Relaxed crystal structures

Sc2AgAl (P4/mmm), relaxed in r2SCAN:
{"group": "P4/mmm", "cell": {"a": 3.324, "c": 7.136}, "sites": [["Sc", "2g", 0, 0, 0.2485], ["Ag", "1c", 0.5, 0.5, 0], ["Al", "1d", 0.5, 0.5, 0.5]]}

Sc4AgZn3 (P4/mmm), relaxed in r2SCAN:
{"group": "P4/mmm", "cell": {"a": 3.35, "c": 13.418}, "sites": [["Sc", "2g", 0, 0, 0.1309], ["Sc", "2g", 0, 0, 0.377], ["Ag", "1c", 0.5, 0.5, 0], ["Zn", "1d", 0.5, 0.5, 0.5], ["Zn", "2h", 0.5, 0.5, 0.2549]]}

Sc2AgSi2 (P4/mbm), relaxed in r2SCAN:
{"group": "P4/mbm", "cell": {"a": 6.66, "c": 4.013}, "sites": [["Sc", "4g", 0.1736, 0.6736, 0], ["Ag", "2b", 0, 0, 0.5], ["Si", "4h", 0.3757, 0.8757, 0.5]]}

Sc2AgGe2 (P4/mbm), relaxed in r2SCAN:
{"group": "P4/mbm", "cell": {"a": 6.842, "c": 3.997}, "sites": [["Sc", "4g", 0.1743, 0.6743, 0], ["Ag", "2b", 0, 0, 0.5], ["Ge", "4h", 0.3719, 0.8719, 0.5]]}

Sc2Mg2Ag (I4/mmm), relaxed in r2SCAN:
{"group": "I4/mmm", "cell": {"a": 3.417, "c": 18.806}, "sites": [["Sc", "4e", 0, 0, 0.4113], ["Mg", "4e", 0, 0, 0.2007], ["Ag", "2a", 0, 0, 0]]}

Sc4AgAlSi4 (P4/m), relaxed in r2SCAN:
{"group": "P4/m", "cell": {"a": 6.612, "c": 4.02}, "sites": [["Sc", "4j", 0.1773, 0.6721, 0], ["Ag", "1b", 0, 0, 0.5], ["Al", "1d", 0.5, 0.5, 0.5], ["Si", "4k", 0.3751, 0.8752, 0.5]]}
